Relaxed point defects in Mg2Ti3O8 (P63mc)

Each is one defect in a periodic cell, named by the atoms that it adds and removes. Nearby atoms may have rearranged, and its site needn't be the most stable one. Unless it was free, the lattice is the bulk crystal's, which may come from another functional.

Ti in place of one O atom (Mg12O47Ti19, charge +6), loosely relaxed in r2SCAN:
78
Lattice="-8.8731 -5.1229 0 0 -10.2458 0 -5.9154 0 9.3406" pbc="T T T"
Mg -2.958 -11.888 0.053
Mg -6.006 -6.78 0.063
O -4.643 -2.599 0.341
O -7.367 -12.87 0.383
O -3.019 -10.016 0.54
O -7.607 -7.788 0.54
O -4.361 -7.726 0.529
O -6.014 -4.876 0.491
O -1.358 -2.651 0.543
O -5.986 -10.184 0.589
O -8.914 -10.086 0.599
O -1.736 -7.727 0.568
O -2.957 -5.124 0.586
O -8.897 -5.086 0.688
Ti -6.059 -11.942 1.18
Ti -4.416 -4.276 1.321
Ti -1.474 -9.356 1.626
Ti -7.427 -9.297 1.622
Ti -4.512 -9.274 1.561
Ti -8.959 -6.725 1.676
Ti -1.546 -4.222 1.682
Ti -2.984 -6.747 1.763
Ti -7.456 -4.284 1.822
O -8.907 -13.654 2.619
O -5.959 -8.605 2.605
O -10.361 -5.921 2.596
O -7.453 -5.938 2.624
O -4.483 -5.794 2.594
O -3.109 -3.459 2.589
O -5.905 -3.238 2.648
O -7.227 -11.227 2.74
O -4.535 -11.088 2.665
O -10.501 -11.015 2.677
O -8.926 -8.545 2.729
O -3.038 -8.492 2.709
Mg -9.017 -11.91 3.597
Mg -5.932 -6.885 3.654
Mg -2.845 -1.719 3.702
Ti -5.727 -11.666 3.86
Mg -4.498 -4.273 4.043
Mg -11.798 -13.761 4.691
Mg -8.885 -8.642 4.727
O -4.531 -2.433 4.951
O -7.243 -7.627 5.117
O -5.815 -5.364 5.136
O -10.081 -12.815 5.192
O -8.766 -10.597 5.196
O -10.592 -7.711 5.212
O -4.592 -7.676 5.167
O -11.895 -5.404 5.218
O -6.011 -10.378 5.254
O -11.877 -10.22 5.309
O -8.978 -5.095 5.316
Ti -7.441 -5.88 6.141
Ti -10.432 -11.195 6.239
Ti -5.906 -8.488 6.182
Ti -10.321 -6.102 6.272
Ti -4.472 -5.956 6.429
Ti -11.727 -8.68 6.534
Ti -4.47 -0.875 6.462
Ti -7.453 -10.925 6.62
Ti -9.091 -3.575 6.576
O -11.818 -12.012 7.178
O -4.581 -9.488 7.233
O -8.851 -6.829 7.153
O -7.454 -4.278 7.173
O -13.269 -9.456 7.34
O -10.334 -9.522 7.288
O -5.952 -6.854 7.303
O -6.005 -1.708 7.252
O -8.892 -12.008 7.387
O -7.368 -9.338 7.35
O -11.886 -6.917 7.396
O -10.419 -4.432 7.38
Mg -12.004 -13.745 8.274
Mg -8.891 -8.445 8.414
Mg -5.985 -3.433 8.367
Mg -6.087 -6.799 9.28

Ti in place of one O atom (Mg12O47Ti19, charge +3, atomic moments summing to 0.9 μB), loosely relaxed in r2SCAN:
78
Lattice="-8.8731 -5.1229 0 0 -10.2458 0 -5.9154 0 9.3406" pbc="T T T"
Mg -5.925 -6.843 0.042
O -7.205 -12.889 0.446
O -2.948 -10.137 0.386
O -5.893 -4.927 0.438
O -4.567 -2.634 0.438
O -8.894 -10.063 0.471
O -7.585 -7.781 0.459
O -1.341 -2.645 0.457
O -5.92 -10.212 0.612
O -4.287 -7.772 0.553
O -1.625 -7.764 0.555
O -2.952 -5.181 0.638
O -8.87 -5.114 0.601
Mg -2.955 -1.74 1.197
Ti -4.41 -4.288 1.54
Ti -5.934 -11.927 1.563
Ti -7.406 -9.438 1.588
Ti -8.849 -6.808 1.586
Ti -7.383 -4.326 1.568
Ti -1.508 -4.287 1.569
Ti -1.378 -9.362 1.659
Ti -4.551 -9.346 1.688
Ti -2.97 -6.766 1.809
O -8.84 -13.732 2.546
O -7.359 -11.096 2.525
O -4.372 -11.123 2.47
O -10.414 -6 2.478
O -7.399 -5.973 2.515
O -2.961 -3.349 2.474
O -10.392 -11.049 2.625
O -5.943 -8.58 2.588
O -8.879 -8.533 2.647
O -4.423 -5.923 2.6
O -5.897 -3.417 2.621
O -2.964 -8.575 2.69
Mg -8.845 -12.014 3.554
Mg -5.934 -6.823 3.697
Mg -2.966 -1.712 3.834
Mg -8.88 -8.536 4.634
Mg -5.84 -3.48 4.598
Mg -3.015 -8.611 4.688
O -10.183 -12.793 5.001
O -8.858 -10.474 5.003
O -7.536 -2.551 5.006
O -11.968 -10.151 5.216
O -5.764 -10.172 5.221
O -10.491 -7.601 5.207
O -7.26 -7.597 5.175
O -4.641 -7.621 5.155
O -11.843 -5.338 5.203
O -5.911 -5.331 5.154
O -8.882 -5.127 5.239
O -4.251 -2.507 5.21
Ti -10.494 -11.177 5.838
Ti -7.229 -11.196 5.861
Ti -5.894 -8.549 6.248
Ti -7.41 -5.928 6.241
Ti -11.884 -8.564 6.304
Ti -10.32 -5.955 6.286
Ti -8.875 -3.508 6.279
Ti -4.424 -5.942 6.375
Ti -4.446 -0.794 6.44
O -11.805 -11.949 7.073
O -5.948 -1.679 7.129
O -10.245 -9.539 7.227
O -7.506 -9.522 7.216
O -8.861 -6.682 7.24
O -10.316 -4.234 7.194
O -7.427 -4.242 7.188
O -13.387 -14.507 7.306
O -13.245 -9.419 7.312
O -11.81 -6.828 7.394
O -5.935 -6.823 7.351
Ti -8.867 -10.573 7.901
Mg -11.791 -13.6 8.306
Mg -5.96 -3.368 8.318
Mg -8.869 -8.084 8.491
Mg -5.91 -6.84 9.332

Ti in place of one O atom (Mg12O47Ti19, charge +5, atomic moments summing to 0.7 μB), loosely relaxed in r2SCAN:
78
Lattice="-8.8731 -5.1229 0 0 -10.2458 0 -5.9154 0 9.3406" pbc="T T T"
Mg -5.964 -6.872 0.017
O -2.644 -10.215 0.211
O -1.295 -2.317 0.212
O -5.95 -4.951 0.443
O -4.656 -2.678 0.422
O -7.267 -12.911 0.462
O -8.984 -10.047 0.469
O -4.317 -7.897 0.465
O -7.617 -7.791 0.512
O -1.679 -7.825 0.506
O -8.832 -5.107 0.548
O -5.976 -10.215 0.607
O -2.962 -5.187 0.582
Mg -3.025 -1.746 1.036
Ti -5.959 -11.938 1.521
Ti -3.063 -6.837 1.549
Ti -4.445 -4.319 1.503
Ti -7.454 -9.48 1.572
Ti -7.37 -4.262 1.624
Ti -4.627 -9.35 1.721
Ti -1.487 -9.344 1.738
Ti -8.817 -6.857 1.744
Ti -1.544 -4.443 1.695
O -4.366 -11.129 2.384
O -2.954 -3.343 2.376
O -7.416 -11.115 2.517
O -10.402 -6.009 2.476
O -4.469 -5.991 2.476
O -8.883 -13.751 2.564
O -10.472 -11.119 2.595
O -5.993 -8.604 2.606
O -7.45 -5.944 2.569
O -5.919 -3.432 2.626
O -8.954 -8.551 2.661
O -3.003 -8.59 2.67
Mg -8.935 -12.012 3.599
Mg -5.929 -6.816 3.694
Mg -2.975 -1.716 3.772
Mg -5.884 -3.489 4.624
Mg -11.814 -13.65 4.7
Mg -8.928 -8.498 4.68
O -8.913 -10.434 5.038
O -7.559 -2.521 5.042
O -5.787 -10.188 5.141
O -4.608 -7.609 5.142
O -10.151 -12.702 5.16
O -11.91 -10.208 5.224
O -10.56 -7.575 5.174
O -7.252 -7.629 5.171
O -5.922 -5.358 5.155
O -11.847 -5.305 5.173
O -8.891 -5.212 5.236
O -4.315 -2.464 5.179
Ti -7.326 -11.072 5.76
Ti -10.537 -11.03 6.136
Ti -8.888 -3.615 6.148
Ti -5.843 -8.55 6.201
Ti -4.412 -0.79 6.241
Ti -11.873 -8.552 6.329
Ti -7.425 -6.018 6.315
Ti -4.469 -5.924 6.342
Ti -10.325 -6.022 6.374
O -11.831 -11.919 7.154
O -7.366 -9.571 7.209
O -10.393 -9.446 7.155
O -10.31 -4.284 7.178
O -7.452 -4.294 7.16
O -6.041 -1.603 7.218
O -13.401 -14.559 7.261
O -13.311 -9.408 7.254
O -5.924 -6.857 7.344
O -8.879 -6.833 7.257
O -11.856 -6.832 7.367
Mg -11.834 -13.654 8.283
Mg -8.937 -8.584 8.299
Mg -5.977 -3.457 8.302
Ti -7.008 -10.882 8.568
Mg -5.974 -6.856 9.328

Ti in place of one Mg atom (Mg31O128Ti49, charge +2), relaxed in r2SCAN:
208
Lattice="0 -10.2458 -9.3406 0 -10.2458 9.3406 -11.8308 0 -9.3406" pbc="T T T"
O -10.376 -11.067 -16.13
Ti -11.829 -6.831 -15.051
Mg -8.867 -8.544 -14.005
O -10.548 -7.574 -13.645
O -10.192 -12.71 -13.547
O -8.875 -10.442 -13.55
O -5.913 -10.247 -13.406
Ti -8.864 -13.708 -12.391
Ti -10.384 -11.104 -12.425
Ti -7.362 -11.085 -12.398
Ti -5.92 -8.577 -12.397
Ti -10.3 -5.942 -12.381
O -10.327 -14.531 -11.47
O -5.918 -11.93 -11.473
O -10.376 -9.378 -11.503
O -7.374 -9.409 -11.474
O -4.467 -9.408 -11.46
O -8.9 -6.82 -11.507
O -10.355 -4.299 -11.499
O -8.884 -11.954 -11.345
Mg -5.92 -13.667 -10.339
Mg -8.869 -8.538 -10.346
Mg -8.877 -11.948 -9.352
Mg -2.969 -11.959 -9.347
Mg -5.92 -6.828 -9.349
O -10.192 -18.022 -8.858
O -5.937 -15.179 -8.863
O -10.514 -12.919 -8.865
O -7.246 -12.914 -8.866
O -4.617 -12.901 -8.875
O -8.879 -10.05 -8.883
O -2.942 -10.051 -8.861
O -10.189 -7.773 -8.887
O -7.562 -7.779 -8.88
O -4.259 -7.765 -8.863
O -5.895 -4.933 -8.863
O -10.521 -2.635 -8.87
O -8.911 -15.389 -8.703
O -5.911 -10.24 -8.737
O 0 -10.2 -8.704
O -8.87 -5.114 -8.747
Ti -10.342 -19.672 -7.742
Ti -8.841 -17.067 -7.744
Ti -10.328 -14.486 -7.744
Ti -7.43 -14.539 -7.716
Ti -4.404 -14.529 -7.728
Ti -5.934 -11.921 -7.734
Ti -0.001 -11.913 -7.723
Ti -10.388 -9.386 -7.741
Ti -7.379 -9.413 -7.74
Ti -4.496 -9.422 -7.693
Ti -1.489 -9.427 -7.744
Ti -8.869 -6.781 -7.734
Ti -2.99 -6.821 -7.741
Ti -10.319 -4.284 -7.733
Ti -7.427 -4.283 -7.727
O -7.437 -16.218 -6.785
O -4.414 -16.205 -6.805
O -8.892 -13.698 -6.787
O -2.962 -13.683 -6.807
O -10.38 -11.076 -6.802
O -7.382 -11.084 -6.81
O -4.471 -11.085 -6.797
O -1.455 -11.067 -6.789
O -5.92 -8.567 -6.799
O -10.327 -5.953 -6.81
O -7.418 -5.959 -6.805
O -4.395 -5.972 -6.784
O -8.87 -3.438 -6.807
O -8.869 -18.785 -6.664
O -10.412 -16.256 -6.735
O -5.929 -13.661 -6.671
O -8.878 -8.534 -6.681
O -2.963 -8.54 -6.664
O 0 -8.47 -6.734
O -5.902 -3.415 -6.671
Mg -5.908 -17.078 -5.665
Mg -2.963 -11.957 -5.666
Mg -8.876 -11.946 -5.665
Mg -5.924 -6.832 -5.665
Mg -8.869 -1.712 -5.666
Mg -5.91 -13.658 -4.671
Mg -0.001 -13.667 -4.678
Mg -8.874 -8.54 -4.677
Mg -2.965 -8.543 -4.665
Mg -5.921 -3.412 -4.671
O -1.286 -7.572 -4.303
O 0.001 -5.347 -4.305
O -7.228 -17.834 -4.21
O -4.602 -17.835 -4.202
O -5.921 -15.56 -4.206
O -0.001 -15.562 -4.208
O -10.184 -12.712 -4.207
O -7.563 -12.718 -4.205
O -4.266 -12.714 -4.204
O -1.64 -12.709 -4.207
O -8.871 -10.439 -4.2
O -2.957 -10.441 -4.209
O -10.518 -7.588 -4.207
O -7.23 -7.589 -4.201
O -4.605 -7.588 -4.209
O -5.911 -5.314 -4.205
O -7.566 -2.469 -4.203
O -4.269 -2.472 -4.205
O -8.874 -15.367 -4.079
O -2.96 -15.372 -4.067
O -5.919 -10.247 -4.065
O -0.001 -10.247 -4.08
O -8.872 -5.127 -4.067
O -2.959 -5.122 -4.079
Ti -7.41 -16.196 -3.083
Ti -4.396 -16.217 -3.052
Ti -1.507 -16.206 -3.062
Ti -8.857 -13.687 -3.08
Ti -2.967 -13.707 -3.051
Ti -10.387 -11.08 -3.054
Ti -4.471 -11.086 -3.056
Ti -1.45 -11.102 -3.084
Ti -5.91 -8.576 -3.057
Ti -10.327 -5.959 -3.062
Ti -7.439 -5.974 -3.051
Ti -4.424 -5.947 -3.082
Ti -2.972 -3.441 -3.079
Ti -7.365 -11.071 -3.05
Ti 0.001 -8.604 -3.038
Ti -1.536 -5.947 -3.041
Ti -4.468 -0.827 -3.05
O -1.456 -9.378 -2.162
O -2.933 -6.82 -2.165
O -1.477 -4.299 -2.16
O -2.957 -17.049 -2.125
O -7.429 -14.538 -2.128
O -4.412 -14.537 -2.126
O -1.505 -14.531 -2.13
O -5.915 -11.93 -2.133
O -0.001 -11.916 -2.128
O -10.379 -9.41 -2.126
O -7.365 -9.408 -2.119
O -4.458 -9.409 -2.133
O -8.876 -6.804 -2.124
O -7.421 -4.293 -2.125
O -4.404 -4.291 -2.128
O -5.924 -17.075 -2.003
O -0.001 -17.077 -2.003
O -8.873 -11.964 -2.001
O -2.948 -11.953 -2.003
O -5.908 -6.829 -2.003
O -0.001 -6.831 -2.038
O -2.959 -1.718 -2.001
Mg -2.953 -18.784 -1.007
Mg -5.913 -13.667 -0.999
Mg -0.001 -13.664 -1.011
Mg -8.879 -8.539 -1.007
Mg -2.963 -8.539 -1.005
Mg -0.001 -3.4 -0.998
Mg 0 -17.076 -0.013
Mg -8.863 -11.96 -0.007
Mg -2.955 -11.948 -0.011
Mg -5.912 -6.828 -0.008
Mg -0.001 -6.816 -0.02
O -1.64 -18.022 0.483
O 0 -15.183 0.483
O -7.214 -12.902 0.466
O -4.586 -12.914 0.474
O -1.317 -12.919 0.475
O -8.889 -10.051 0.479
O -2.952 -10.05 0.458
O -7.573 -7.765 0.477
O -4.269 -7.778 0.46
O -1.643 -7.773 0.454
O -0.001 -4.917 0.455
O -1.311 -2.635 0.47
O -2.921 -15.389 0.637
O -5.921 -10.241 0.604
O 0 -10.248 0.597
O -2.961 -5.113 0.594
Ti -4.401 -14.539 1.624
Ti -1.503 -14.488 1.596
Ti -5.897 -11.921 1.606
Ti -0.001 -11.881 1.645
Ti -7.335 -9.424 1.648
Ti -4.453 -9.412 1.601
Ti -1.443 -9.386 1.599
Ti -2.962 -6.781 1.606
Ti -1.513 -4.283 1.609
O -7.36 -11.086 2.544
O -4.45 -11.084 2.531
O -1.452 -11.076 2.538
O -5.911 -8.567 2.541
O 0 -8.558 2.533
O -1.505 -5.953 2.531
O -1.42 -16.255 2.605
O -2.94 -13.698 2.553
O 0 -13.652 2.675
O -2.954 -8.534 2.659
O 0 -3.401 2.664
Mg -2.956 -11.947 3.676
Mg -0.001 -6.825 3.67
Mg 0 -13.652 4.674
Mg -2.958 -8.541 4.663
O -1.647 -12.711 5.133
O -2.961 -10.439 5.14
O -1.314 -7.589 5.134
O -0.001 -10.245 5.273
Ti -1.446 -11.079 6.286
Ti 0 -8.574 6.278
O -0.001 -11.927 7.21
O -1.453 -9.41 7.214

Mg in place of one Ti atom (Mg33O128Ti47, charge -2), loosely relaxed in r2SCAN:
208
Lattice="0 -10.2458 -9.3406 0 -10.2458 9.3406 -11.8308 0 -9.3406" pbc="T T T"
O -10.372 -11.08 -16.132
O -11.825 -8.558 -16.145
Mg -11.828 -13.659 -13.986
Mg -8.856 -8.545 -13.991
O -11.736 -5.309 -13.573
O -10.178 -12.722 -13.544
O -8.865 -10.444 -13.546
O -10.49 -7.606 -13.546
O -5.928 -10.244 -13.403
Ti -8.887 -13.695 -12.394
Ti -10.387 -11.051 -12.377
Ti -7.359 -11.083 -12.39
Ti -5.894 -8.59 -12.381
Ti -10.388 -5.945 -12.418
O -10.331 -14.534 -11.452
O -5.922 -11.921 -11.452
O -10.355 -9.437 -11.463
O -7.366 -9.409 -11.458
O -4.461 -9.395 -11.462
O -8.839 -6.81 -11.462
O -10.312 -4.274 -11.446
O -8.866 -11.96 -11.329
O -11.749 -6.88 -11.332
Mg -11.829 -13.66 -10.333
Mg -5.906 -13.668 -10.345
Mg -8.884 -8.534 -10.349
Mg -2.957 -11.95 -9.358
Mg -11.829 -6.827 -9.37
Mg -8.872 -11.952 -9.344
Mg -5.917 -6.828 -9.341
O -10.182 -18.024 -8.868
O -5.916 -15.176 -8.861
O -10.517 -12.899 -8.862
O -7.226 -12.901 -8.866
O -4.601 -12.896 -8.861
O -8.875 -10.053 -8.865
O -2.957 -10.054 -8.858
O -10.188 -7.777 -8.858
O -7.563 -7.779 -8.867
O -4.273 -7.779 -8.863
O -5.918 -4.929 -8.864
O -10.521 -2.652 -8.862
O -8.872 -15.363 -8.729
O -5.916 -10.243 -8.73
O -0.002 -10.244 -8.726
O -8.876 -5.119 -8.729
Ti -10.382 -19.654 -7.719
Ti -8.871 -17.036 -7.721
Ti -10.321 -14.53 -7.712
Ti -7.425 -14.531 -7.72
Ti -4.405 -14.529 -7.714
Ti -5.914 -11.913 -7.72
Ti -0.002 -11.911 -7.713
Ti -10.384 -9.406 -7.718
Ti -7.364 -9.408 -7.722
Ti -4.468 -9.407 -7.714
Ti -1.448 -9.405 -7.712
Ti -8.876 -6.792 -7.721
Ti -2.959 -6.79 -7.716
Ti -10.322 -4.284 -7.721
Ti -7.428 -4.283 -7.714
O -10.328 -16.211 -6.804
O -7.419 -16.205 -6.793
O -4.412 -16.203 -6.791
O -8.873 -13.687 -6.791
O -2.96 -13.686 -6.786
O -10.377 -11.082 -6.791
O -7.372 -11.083 -6.795
O -4.464 -11.081 -6.788
O -1.451 -11.075 -6.78
O -5.92 -8.563 -6.798
O -10.326 -5.958 -6.791
O -7.42 -5.961 -6.799
O -4.418 -5.96 -6.799
O -8.872 -3.441 -6.791
O -8.869 -18.782 -6.662
O -5.917 -13.655 -6.658
O -8.875 -8.536 -6.66
O -2.963 -8.534 -6.659
O -11.829 -3.411 -6.655
O -5.917 -3.412 -6.659
Mg -5.915 -17.072 -5.644
Mg -8.875 -11.954 -5.647
Mg -2.958 -11.95 -5.645
Mg -5.922 -6.829 -5.646
Mg -0.001 -6.829 -5.635
Mg -8.872 -1.711 -5.644
Mg -8.886 -8.539 -4.653
Mg -5.92 -13.663 -4.649
Mg -2.957 -8.528 -4.64
Mg -5.897 -3.426 -4.642
O -7.216 -17.837 -4.203
O -4.597 -17.829 -4.203
O -5.896 -15.558 -4.201
O -0.006 -15.558 -4.195
O -10.192 -12.708 -4.195
O -7.561 -12.706 -4.203
O -4.272 -12.716 -4.2
O -1.65 -12.718 -4.199
O -8.875 -10.437 -4.205
O -2.965 -10.438 -4.193
O -1.271 -7.676 -4.232
O -10.525 -7.587 -4.204
O -7.245 -7.601 -4.205
O -4.633 -7.618 -4.219
O -5.979 -5.322 -4.217
O -7.551 -2.471 -4.196
O -4.295 -2.408 -4.215
O -8.852 -15.358 -4.058
O -2.954 -15.364 -4.058
O -5.916 -10.255 -4.064
O -0.002 -10.272 -4.058
O -11.825 -10.239 -4.062
O -8.887 -5.114 -4.062
O -3.031 -5.081 -4.082
Ti -4.419 -16.196 -3.054
Ti -10.388 -11.085 -3.052
Ti -5.915 -8.557 -3.06
Ti -0.041 -8.524 -3.079
Ti -7.391 -5.94 -3.066
Ti -4.462 -0.874 -3.067
Ti -7.458 -16.227 -3.038
Ti -1.509 -16.203 -3.047
Ti -8.868 -13.715 -3.045
Ti -2.955 -13.694 -3.049
Ti -7.364 -11.075 -3.049
Ti -4.474 -11.077 -3.049
Ti -1.433 -11.071 -3.041
Ti -10.299 -5.969 -3.041
Ti -4.316 -5.97 -3.03
Mg -1.478 -5.979 -3.048
Ti -2.905 -3.527 -3.027
O -2.956 -17.047 -2.123
O -7.414 -14.529 -2.114
O -4.41 -14.527 -2.113
O -1.505 -14.529 -2.112
O -11.826 -11.906 -2.113
O -5.919 -11.93 -2.12
O -0.002 -11.935 -2.115
O -10.377 -9.405 -2.12
O -7.38 -9.417 -2.122
O -4.478 -9.423 -2.112
O -1.456 -9.427 -2.103
O -3.063 -6.856 -2.099
O -8.889 -6.808 -2.124
O -7.43 -4.28 -2.113
O -4.425 -4.279 -2.11
O -1.512 -4.17 -2.094
O -5.902 -17.08 -1.988
O -0.005 -17.078 -1.986
O -2.964 -11.961 -1.987
O -8.873 -11.948 -1.99
O -5.967 -6.854 -1.999
O -2.964 -1.654 -1.997
Mg -2.961 -18.785 -0.999
Mg -5.918 -13.661 -0.996
Mg -8.869 -8.534 -1.002
Mg -2.969 -8.528 -1.003
Mg -0.014 -3.41 -1.001
Mg 0.001 -17.074 0.004
Mg -8.875 -11.952 -0.002
Mg -2.959 -11.948 0.002
Mg -5.914 -6.826 -0.021
O -1.646 -18.021 0.479
O -0.001 -15.175 0.48
O -7.23 -12.9 0.477
O -4.605 -12.898 0.476
O -1.313 -12.897 0.477
O -8.871 -10.053 0.475
O -2.961 -10.048 0.476
O -7.555 -7.778 0.476
O -4.28 -7.778 0.489
O -1.644 -7.772 0.478
O -0.001 -4.93 0.484
O -1.315 -2.643 0.495
O -2.958 -15.364 0.614
O -5.915 -10.241 0.613
O 0.001 -10.239 0.611
O -2.957 -5.115 0.617
Ti -4.406 -14.531 1.622
Ti -1.512 -14.529 1.628
Ti -5.916 -11.913 1.626
Ti -0.002 -11.912 1.626
Ti -7.362 -9.407 1.62
Ti -4.47 -9.402 1.626
Ti -1.447 -9.403 1.617
Ti -2.958 -6.788 1.618
Ti -1.511 -4.281 1.626
O -1.505 -16.204 2.548
O -2.961 -13.681 2.542
O -7.37 -11.084 2.549
O -4.461 -11.082 2.545
O -1.458 -11.079 2.542
O -0.001 -8.564 2.549
O -5.919 -8.567 2.555
O -1.506 -5.957 2.552
O -0.001 -13.653 2.681
O -2.956 -8.532 2.681
Mg -2.961 -11.948 3.695
Mg -0.001 -6.824 3.694
Mg -0.009 -13.668 4.7
Mg -2.956 -8.527 4.687
O -1.635 -12.672 5.122
O -2.953 -10.417 5.137
O -1.313 -7.583 5.14
Ti -1.462 -11.097 6.282
Ti -0.008 -8.583 6.298
O -1.45 -9.395 7.223
